Relaxed structures: Fm-3m Cu(111) on P42/ncm AuBr(001)

10 cells of Cu(111) on 3 of AuBr(001), with [1-21] along [100]; the film is strained by −0.5% and −4.3% in the plane and +1.6% along its normal. The learned potential PET-MAD placed the film on the substrate, for up to three pairs of terminations. DFT then relaxed up to 6 Å on each side of the interface, with the rest of the substrate held and the rest of the film rigid, and the same atoms of each slab alone.

The interface (Au18Br18Cu60), relaxed in r2SCAN+rVV10:
96
Lattice="4.1836 0 0 0 12.5509 0 0 0 43.2" pbc="T T F"
Br 0.002 2.089 6.925
Br 0.002 6.273 6.925
Br 0.002 10.457 6.925
Au 1.048 1.041 8.917
Au 3.141 3.131 8.92
Au 1.048 5.225 8.917
Au 3.141 7.314 8.92
Au 1.048 9.409 8.917
Au 3.141 11.498 8.92
Br 2.095 4.176 10.904
Br 2.095 8.36 10.904
Br 2.095 12.544 10.904
Br 0 2.092 13.206
Br 0 6.275 13.206
Br 0 10.459 13.206
Au 3.138 1.046 15.192
Au 1.046 3.138 15.192
Au 3.138 5.23 15.192
Au 1.046 7.321 15.192
Au 3.138 9.413 15.192
Au 1.046 11.505 15.192
Br 2.092 0 17.178
Br 2.092 4.184 17.178
Br 2.092 8.367 17.178
Br 0.004 6.266 19.348
Br 0.008 2.074 19.37
Br 0.007 10.467 19.357
Au 3.132 3.149 21.347
Au 1.076 5.208 21.328
Au 3.117 7.339 21.32
Au 1.068 9.385 21.33
Au 1.073 1.025 21.36
Au 3.127 11.506 21.351
Br 2.142 4.233 23.392
Br 2.064 8.325 23.387
Br 2.095 12.525 23.408
Cu 3.189 0.439 26.027
Cu 1.092 1.693 26.05
Cu 3.188 2.938 26.048
Cu 1.09 4.196 26.026
Cu 3.188 5.458 26.031
Cu 1.092 6.707 26.038
Cu 3.191 7.964 26.036
Cu 1.094 9.224 26.042
Cu 3.19 10.473 26.05
Cu 1.092 11.724 26.025
Cu 0.461 0.432 28.101
Cu 2.554 1.687 28.107
Cu 0.464 2.948 28.106
Cu 2.553 4.201 28.106
Cu 0.462 5.452 28.097
Cu 2.553 6.71 28.102
Cu 0.462 7.965 28.106
Cu 2.554 9.218 28.11
Cu 0.465 10.476 28.102
Cu 2.552 11.732 28.102
Cu 1.944 0.434 30.186
Cu 4.037 1.69 30.183
Cu 1.945 2.945 30.187
Cu 4.036 4.201 30.184
Cu 1.944 5.456 30.185
Cu 4.037 6.709 30.182
Cu 1.945 7.964 30.187
Cu 4.037 9.221 30.184
Cu 1.945 10.476 30.186
Cu 4.036 11.73 30.183
Cu 3.384 0.435 32.278
Cu 1.292 1.69 32.278
Cu 3.384 2.945 32.278
Cu 1.292 4.2 32.278
Cu 3.384 5.455 32.278
Cu 1.292 6.71 32.278
Cu 3.384 7.965 32.278
Cu 1.292 9.221 32.278
Cu 3.384 10.476 32.278
Cu 1.292 11.731 32.278
Cu 0.621 0.43 34.335
Cu 2.713 1.685 34.335
Cu 0.621 2.94 34.335
Cu 2.713 4.195 34.335
Cu 0.621 5.45 34.335
Cu 2.713 6.705 34.335
Cu 0.621 7.96 34.335
Cu 2.713 9.215 34.335
Cu 0.621 10.47 34.335
Cu 2.713 11.726 34.335
Cu 2.046 0.429 36.396
Cu 4.138 1.684 36.396
Cu 2.046 2.939 36.396
Cu 4.138 4.195 36.396
Cu 2.046 5.45 36.396
Cu 4.138 6.705 36.396
Cu 2.046 7.96 36.396
Cu 4.138 9.215 36.396
Cu 2.046 10.47 36.396
Cu 4.138 11.725 36.396

The strained slab of Fm-3m Cu(111) alone (Cu60), relaxed in r2SCAN+rVV10:
60
Lattice="4.1836 0 0 0 12.5509 0 0 0 24" pbc="T T F"
Cu 3.183 0.434 6.781
Cu 1.091 1.689 6.782
Cu 3.183 2.944 6.781
Cu 1.091 4.199 6.782
Cu 3.183 5.454 6.781
Cu 1.091 6.709 6.782
Cu 3.183 7.965 6.782
Cu 1.091 9.22 6.782
Cu 3.183 10.475 6.782
Cu 1.091 11.73 6.782
Cu 0.454 0.434 8.858
Cu 2.546 1.689 8.857
Cu 0.454 2.944 8.858
Cu 2.546 4.199 8.857
Cu 0.455 5.454 8.858
Cu 2.546 6.709 8.857
Cu 0.454 7.964 8.858
Cu 2.546 9.22 8.858
Cu 0.454 10.475 8.858
Cu 2.546 11.73 8.858
Cu 1.928 0.434 10.941
Cu 4.02 1.689 10.941
Cu 1.928 2.944 10.941
Cu 4.02 4.199 10.941
Cu 1.928 5.454 10.941
Cu 4.02 6.709 10.941
Cu 1.928 7.964 10.941
Cu 4.02 9.219 10.941
Cu 1.928 10.475 10.941
Cu 4.02 11.73 10.941
Cu 3.362 0.434 13.034
Cu 1.271 1.689 13.034
Cu 3.362 2.944 13.034
Cu 1.271 4.199 13.034
Cu 3.362 5.454 13.034
Cu 1.271 6.709 13.034
Cu 3.362 7.964 13.034
Cu 1.271 9.219 13.034
Cu 3.362 10.475 13.034
Cu 1.271 11.73 13.034
Cu 0.6 0.428 15.091
Cu 2.692 1.683 15.091
Cu 0.6 2.939 15.091
Cu 2.692 4.194 15.091
Cu 0.6 5.449 15.091
Cu 2.692 6.704 15.091
Cu 0.6 7.959 15.091
Cu 2.692 9.214 15.091
Cu 0.6 10.469 15.091
Cu 2.692 11.724 15.091
Cu 2.025 0.428 17.151
Cu 4.117 1.683 17.151
Cu 2.025 2.938 17.151
Cu 4.117 4.193 17.151
Cu 2.025 5.448 17.151
Cu 4.117 6.704 17.151
Cu 2.025 7.959 17.151
Cu 4.117 9.214 17.151
Cu 2.025 10.469 17.151
Cu 4.117 11.724 17.151
